Relaxed structures: P-3m1 CaMg2N2(10-11) on I-42d CuInS2(101)

3 cells of CaMg2N2(10-11) on 2 of CuInS2(101), with [11-2-3] along [11-1]; the film is strained by −1.0% and −3.9% in the plane and +2.1% along its normal. The learned potential PET-MAD placed the film on the substrate, for up to three pairs of terminations. DFT then relaxed up to 6 Å on each side of the interface, with the rest of the substrate held and the rest of the film rigid, and the same atoms of each slab alone.

The interface (21 Ca, 20 Cu, 20 In, 42 Mg, 42 N and 40 S atoms), relaxed in r2SCAN+rVV10:
185
Lattice="-2.7485 6.1944 0 -8.2456 -6.1944 0 0 0 57.6" pbc="T T F"
S -6.893 -0.528 7.009
S -1.396 -0.528 7.009
S -9.383 -2.906 8.21
S -3.886 -2.906 8.21
In -7.856 1.217 8.294
In -2.358 1.217 8.294
In -5.48 -1.175 8.874
In -2.731 5.019 8.874
S -9.729 0.827 9.792
S -4.232 0.827 9.792
Cu -8.348 -3.522 10.15
Cu -5.6 2.673 10.15
S -7.009 -1.733 10.794
S -4.26 4.461 10.794
Cu -8.227 0.115 11.396
Cu -2.73 0.115 11.396
S -6.885 1.922 11.905
S -1.388 1.922 11.905
In -5.497 -2.343 12.653
In -2.748 3.852 12.653
S -9.46 -0.489 13.269
S -3.963 -0.489 13.269
In -8.246 -4.83 13.885
In -5.497 1.364 13.885
S -6.871 -2.906 14.644
S -4.123 3.289 14.644
Cu -8.246 -1.123 15.117
Cu -2.748 -1.123 15.117
S -7.031 0.73 15.732
S -1.534 0.73 15.732
Cu -5.497 -3.61 16.348
Cu -2.748 2.584 16.348
S -9.62 -1.828 16.821
S -4.123 -1.828 16.821
In -8.246 -6.098 17.58
In -5.497 0.097 17.58
S -6.712 -4.244 18.195
S -3.963 1.95 18.195
In -8.246 -2.391 18.811
In -5.497 3.803 18.811
S -6.871 -0.467 19.57
S -1.374 -0.467 19.57
Cu -8.246 1.316 20.043
Cu -2.748 1.316 20.043
S -4.282 -3.025 20.659
S -1.534 3.17 20.659
Cu -5.497 -1.171 21.274
Cu -2.748 5.023 21.274
S -9.62 0.611 21.747
S -4.123 0.611 21.747
In -8.246 -3.659 22.506
In -5.497 2.536 22.506
S -6.712 -1.805 23.122
S -3.963 4.389 23.122
In -8.246 0.048 23.738
In -2.748 0.048 23.738
S -6.871 1.973 24.496
S -1.374 1.973 24.496
Cu -5.497 -2.439 24.969
Cu -2.748 3.755 24.969
S -9.78 -0.586 25.585
S -4.282 -0.586 25.585
Cu -8.222 -4.909 26.173
Cu -5.489 1.278 26.209
S -6.864 -3.132 26.658
S -4.067 3.02 26.683
In -2.735 -1.285 27.387
In -8.256 -1.241 27.437
S -1.235 0.587 27.958
S -6.779 0.669 28.023
In -5.626 -3.744 28.736
In -2.687 2.469 28.703
S -4.162 -1.798 29.395
S -9.511 -1.792 29.546
Cu -10.707 0.066 29.477
Cu -5.17 0.214 29.451
S -7.193 -4.294 30.482
S -4.042 1.758 30.566
Cu -5.834 3.775 31.15
Cu -8.113 -2.293 31.322
Mg -9.108 -0.114 32.293
Mg -6.202 1.529 32.427
Mg -3.395 3.709 32.384
Ca -2.666 -0.017 32.896
Ca -5.383 -2.275 33.038
N -5.469 3.501 32.971
N -2.756 5.581 33.053
N -7.867 -1.856 33.182
N -8.121 1.434 33.164
Ca -8.188 -4.353 33.263
N -5.073 0.138 33.521
N -2.314 2.277 33.545
Mg -9.769 -2.078 34.088
Mg -7.074 -0.137 34.119
Mg -4.278 1.963 34.161
Mg -3.092 -2.3 35.081
Mg -8.537 1.772 35.137
Mg -3.123 5.885 35.121
N -7.776 -4.699 35.812
N -5.034 -2.638 35.836
N -2.28 -0.582 35.864
Ca -4.801 -0.196 35.982
Ca -2.057 1.891 35.99
Ca -7.538 -2.267 36.089
N -10.075 -1.841 36.161
N -7.347 0.175 36.187
N -4.612 2.298 36.161
Mg -9.315 -0.06 36.842
Mg -6.548 2.004 36.838
Mg -3.817 4.068 36.847
Mg -8.049 -4.412 37.922
Mg -5.301 -2.348 37.922
Mg -2.552 -0.283 37.922
N -7.256 -2.629 38.621
N -4.508 -0.564 38.621
N -1.759 1.501 38.621
Ca -9.791 -2.231 38.776
Ca -7.042 -0.167 38.776
Ca -4.294 1.898 38.776
N -9.577 0.231 38.931
N -6.828 2.296 38.931
N -4.08 4.36 38.931
Mg -6.035 -4.18 39.63
Mg -3.286 -2.115 39.63
Mg -0.538 -0.05 39.63
Mg -7.513 -2.331 40.702
Mg -4.764 -0.266 40.702
Mg -2.016 1.799 40.702
N -9.468 -2.612 41.401
N -6.72 -0.547 41.401
N -3.971 1.518 41.401
Ca -9.254 -0.15 41.556
Ca -6.506 1.915 41.556
Ca -3.757 3.98 41.556
N -6.292 -3.882 41.711
N -3.543 -1.817 41.711
N -0.795 0.247 41.711
Mg -8.247 -4.163 42.41
Mg -5.498 -2.098 42.41
Mg -2.75 -0.033 42.41
Mg -9.725 -2.314 43.483
Mg -6.977 -0.249 43.483
Mg -4.228 1.815 43.483
N -8.932 -0.53 44.182
N -6.184 1.534 44.182
N -3.435 3.599 44.182
Ca -5.969 -4.263 44.336
Ca -3.221 -2.198 44.336
Ca -0.472 -0.133 44.336
N -8.504 -3.865 44.492
N -5.755 -1.801 44.492
N -3.007 0.264 44.492
Mg -7.711 -2.081 45.19
Mg -4.962 -0.017 45.19
Mg -2.214 2.048 45.19
Mg -9.205 -0.238 46.255
Mg -6.456 1.827 46.255
Mg -3.708 3.892 46.255
N -8.42 1.558 46.913
N -5.672 3.623 46.913
N -2.923 5.688 46.913
Ca -8.216 -4.228 47.103
Ca -5.468 -2.163 47.103
Ca -2.719 -0.098 47.103
N -7.999 -1.774 47.271
N -5.25 0.291 47.271
N -2.502 2.356 47.271
Mg -9.945 -2.069 47.995
Mg -7.197 -0.004 47.995
Mg -4.448 2.061 47.995
Mg -5.971 -4.311 48.95
Mg -3.223 -2.247 48.95
Mg -0.474 -0.182 48.95
N -7.917 -4.599 49.643
N -5.168 -2.535 49.643
N -2.42 -0.47 49.643
Ca -7.638 -2.212 50.012
Ca -4.89 -0.148 50.012
Ca -2.141 1.917 50.012
N -7.53 0.338 50.062
N -4.781 2.402 50.062
N -2.033 4.467 50.062
Mg -9.501 0.084 50.634
Mg -6.753 2.149 50.634
Mg -4.004 4.214 50.634

The strained slab of P-3m1 CaMg2N2(10-11) alone (21 Ca, 42 Mg and 42 N atoms), relaxed in r2SCAN+rVV10:
105
Lattice="-2.7485 6.1944 0 -8.2456 -6.1944 0 0 0 32" pbc="T T F"
Mg -8.997 -0.392 6.932
Mg -6.249 1.673 6.931
Mg -3.5 3.737 6.932
Ca -8.128 -4.291 7.548
Ca -5.381 -2.225 7.545
Ca -2.632 -0.161 7.545
N -8.222 1.421 7.494
N -5.474 3.485 7.494
N -2.725 5.55 7.494
N -7.836 -1.902 7.91
N -5.088 0.163 7.909
N -2.339 2.228 7.91
Mg -9.781 -2.188 8.601
Mg -7.032 -0.123 8.601
Mg -4.284 1.941 8.601
Mg -8.567 1.767 9.561
Mg -5.819 3.832 9.56
Mg -3.071 5.896 9.561
N -7.77 -4.717 10.269
N -5.021 -2.652 10.27
N -2.273 -0.588 10.27
Ca -7.542 -2.271 10.459
Ca -4.793 -0.206 10.46
Ca -2.045 1.859 10.459
N -10.09 -1.865 10.632
N -7.341 0.2 10.633
N -4.593 2.264 10.632
Mg -9.302 -0.073 11.295
Mg -6.554 1.992 11.295
Mg -3.805 4.057 11.295
Mg -8.046 -4.422 12.365
Mg -5.298 -2.357 12.365
Mg -2.549 -0.292 12.365
N -7.253 -2.638 13.064
N -4.505 -0.573 13.064
N -1.756 1.492 13.064
Ca -9.787 -2.241 13.219
Ca -7.039 -0.176 13.219
Ca -4.29 1.889 13.219
N -9.574 0.221 13.374
N -6.825 2.286 13.374
N -4.077 4.351 13.374
Mg -6.032 -4.189 14.073
Mg -3.283 -2.124 14.073
Mg -0.535 -0.059 14.073
Mg -7.51 -2.34 15.146
Mg -4.761 -0.276 15.146
Mg -2.013 1.789 15.146
N -9.465 -2.621 15.845
N -6.717 -0.556 15.845
N -3.968 1.508 15.845
Ca -9.251 -0.159 15.999
Ca -6.503 1.905 15.999
Ca -3.754 3.97 15.999
N -6.289 -3.892 16.154
N -3.54 -1.827 16.154
N -0.792 0.238 16.154
Mg -8.244 -4.172 16.853
Mg -5.495 -2.107 16.853
Mg -2.747 -0.043 16.853
Mg -9.722 -2.324 17.926
Mg -6.973 -0.259 17.926
Mg -4.225 1.806 17.926
N -8.929 -0.54 18.625
N -6.18 1.525 18.625
N -3.432 3.59 18.625
Ca -5.966 -4.272 18.78
Ca -3.218 -2.207 18.78
Ca -0.469 -0.143 18.78
N -8.501 -3.875 18.935
N -5.752 -1.81 18.935
N -3.004 0.255 18.935
Mg -7.707 -2.091 19.634
Mg -4.959 -0.026 19.634
Mg -2.21 2.039 19.634
Mg -9.202 -0.247 20.698
Mg -6.453 1.818 20.698
Mg -3.705 3.882 20.698
N -8.417 1.549 21.357
N -5.668 3.614 21.357
N -2.92 5.678 21.357
Ca -8.213 -4.237 21.547
Ca -5.464 -2.173 21.547
Ca -2.716 -0.108 21.547
N -7.996 -1.783 21.715
N -5.247 0.282 21.715
N -2.499 2.346 21.715
Mg -9.942 -2.078 22.439
Mg -7.193 -0.013 22.439
Mg -4.445 2.052 22.439
Mg -5.968 -4.321 23.393
Mg -3.22 -2.256 23.393
Mg -0.471 -0.191 23.393
N -7.913 -4.609 24.087
N -5.165 -2.544 24.087
N -2.416 -0.479 24.087
Ca -7.635 -2.222 24.455
Ca -4.887 -0.157 24.455
N -7.527 0.328 24.505
Ca -2.138 1.908 24.455
N -4.778 2.393 24.505
N -2.03 4.458 24.505
Mg -9.498 0.075 25.078
Mg -6.75 2.139 25.078
Mg -4.001 4.204 25.078

The interface (21 Ca, 20 Cu, 20 In, 42 Mg, 42 N and 40 S atoms), relaxed in r2SCAN+rVV10:
185
Lattice="-2.7485 6.1944 0 -8.2456 -6.1944 0 0 0 57.6" pbc="T T F"
S -6.781 -4.136 6.97
S -4.032 2.058 6.97
Cu -8.252 -5.532 7.606
Cu -5.503 0.663 7.606
Cu -7.936 -2.775 8.258
Cu -5.187 3.42 8.258
S -7.004 -0.626 8.437
S -1.507 -0.626 8.437
In -8.35 1.441 9.018
In -2.853 1.441 9.018
S -9.519 -2.957 9.801
S -4.022 -2.957 9.801
In -5.496 -1.04 10.386
In -2.747 5.154 10.386
S -9.6 0.859 11.125
S -4.103 0.859 11.125
Cu -8.233 -3.565 11.608
Cu -5.484 2.629 11.608
S -7.031 -1.709 12.219
S -4.282 4.486 12.219
Cu -8.246 0.145 12.835
Cu -2.748 0.145 12.835
S -6.871 1.927 13.308
S -1.374 1.927 13.308
In -5.497 -2.343 14.067
In -2.748 3.852 14.067
S -9.46 -0.489 14.683
S -3.963 -0.489 14.683
In -8.246 -4.83 15.298
In -5.497 1.364 15.298
S -6.871 -2.906 16.057
S -4.123 3.289 16.057
Cu -8.246 -1.123 16.53
Cu -2.748 -1.123 16.53
S -7.031 0.73 17.146
S -1.534 0.73 17.146
Cu -5.497 -3.61 17.762
Cu -2.748 2.584 17.762
S -9.62 -1.828 18.234
S -4.123 -1.828 18.234
In -8.246 -6.098 18.993
In -5.497 0.097 18.993
S -6.712 -4.244 19.609
S -3.963 1.95 19.609
In -8.246 -2.391 20.225
In -5.497 3.803 20.225
S -6.871 -0.467 20.983
S -1.374 -0.467 20.983
Cu -8.246 1.316 21.456
Cu -2.748 1.316 21.456
S -4.282 -3.025 22.072
S -1.534 3.17 22.072
Cu -5.497 -1.171 22.688
Cu -2.748 5.023 22.688
S -9.62 0.611 23.161
S -4.123 0.611 23.161
In -8.246 -3.659 23.919
In -5.497 2.536 23.919
S -6.712 -1.805 24.535
S -3.963 4.389 24.535
In -8.246 0.048 25.151
In -2.748 0.048 25.151
S -6.831 1.932 25.934
S -1.386 1.972 25.902
Cu -5.459 -2.468 26.351
Cu -2.798 3.718 26.435
S -9.825 -0.576 26.931
S -4.276 -0.602 26.994
Cu -8.316 -4.932 27.648
Cu -5.535 1.208 27.723
S -6.843 -3.209 28.005
S -4.086 2.932 28.178
In -8.165 -1.21 28.642
In -2.616 -1.219 28.741
S -1.199 0.629 29.536
S -6.724 0.564 29.581
In -5.586 -3.777 30.114
In -2.796 2.415 30.317
S -9.606 -1.806 30.478
S -3.937 -1.939 30.683
Mg -8.72 -3.596 32.262
Mg -3.458 0.163 32.3
Mg -6.078 -1.597 32.431
N -2.665 2.159 32.553
Ca -5.365 2.715 32.896
Ca -2.553 4.875 32.938
Ca -8.008 0.595 33.089
N -8 -1.891 33.187
N -5.345 0.173 33.152
N -7.738 -5.173 33.437
N -4.967 -3.192 33.547
N -2.215 -1.114 33.514
Mg -1.461 0.731 34.009
Mg -6.927 -3.408 34.173
Mg -4.186 -1.354 34.223
Mg -8.472 -1.541 35.143
Mg -5.74 0.56 35.12
Mg -3.032 2.614 35.123
N -2.183 4.353 35.834
N -7.682 0.231 35.873
N -4.923 2.3 35.878
Ca -7.461 -5.58 35.979
Ca -1.941 -1.431 35.974
Ca -7.444 2.666 36.049
N -1.792 1.071 36.067
N -7.24 -3.13 36.234
N -4.486 -1.064 36.244
Mg -9.221 -3.383 36.843
Mg -6.457 -1.314 36.866
Mg -3.717 0.752 36.852
Mg -7.957 0.529 37.937
Mg -5.208 2.594 37.937
Mg -2.46 4.659 37.937
N -9.912 0.248 38.636
N -7.163 2.313 38.636
N -4.415 4.378 38.636
Ca -6.949 -3.484 38.79
Ca -4.201 -1.419 38.79
Ca -1.452 0.646 38.79
N -9.484 -3.087 38.945
N -6.736 -1.022 38.945
N -3.987 1.043 38.945
Mg -8.691 -1.303 39.644
Mg -5.942 0.762 39.644
Mg -3.194 2.827 39.644
Mg -10.169 0.546 40.717
Mg -7.42 2.611 40.717
Mg -4.672 4.675 40.717
N -6.627 -3.865 41.416
N -3.879 -1.8 41.416
N -1.13 0.265 41.416
Ca -9.162 -3.467 41.571
Ca -6.413 -1.403 41.571
Ca -3.665 0.662 41.571
N -8.948 -1.005 41.726
N -6.199 1.06 41.726
N -3.451 3.124 41.726
Mg -8.154 0.779 42.425
Mg -5.406 2.844 42.425
Mg -2.657 4.908 42.425
Mg -6.884 -3.567 43.497
Mg -4.135 -1.502 43.497
Mg -1.387 0.563 43.497
N -8.839 -3.848 44.196
N -6.091 -1.783 44.196
N -3.342 0.282 44.196
Ca -8.625 -1.386 44.351
Ca -5.877 0.679 44.351
Ca -3.128 2.744 44.351
N -8.411 1.076 44.506
N -5.663 3.141 44.506
N -2.914 5.206 44.506
Mg -7.618 -5.399 45.205
Mg -4.87 -3.334 45.205
Mg -2.121 -1.269 45.205
Mg -9.112 -3.555 46.269
Mg -6.364 -1.49 46.269
Mg -3.615 0.574 46.269
N -8.328 -1.759 46.928
N -5.579 0.305 46.928
N -2.83 2.37 46.928
Ca -8.123 0.714 47.118
Ca -5.375 2.778 47.118
Ca -2.627 4.843 47.118
N -7.906 -5.091 47.286
N -5.158 -3.026 47.286
N -2.409 -0.962 47.286
Mg -7.104 -3.321 48.01
Mg -4.355 -1.256 48.01
Mg -1.607 0.808 48.01
Mg -8.627 -1.435 48.965
Mg -5.879 0.63 48.965
Mg -3.13 2.695 48.965
N -7.824 0.342 49.658
N -5.075 2.407 49.658
N -2.327 4.472 49.658
Ca -7.546 -5.53 50.026
Ca -4.797 -3.465 50.026
Ca -2.049 -1.401 50.026
N -7.437 -2.98 50.076
N -4.689 -0.915 50.076
N -1.94 1.15 50.076
Mg -9.409 -3.233 50.649
Mg -6.66 -1.169 50.649
Mg -3.912 0.896 50.649
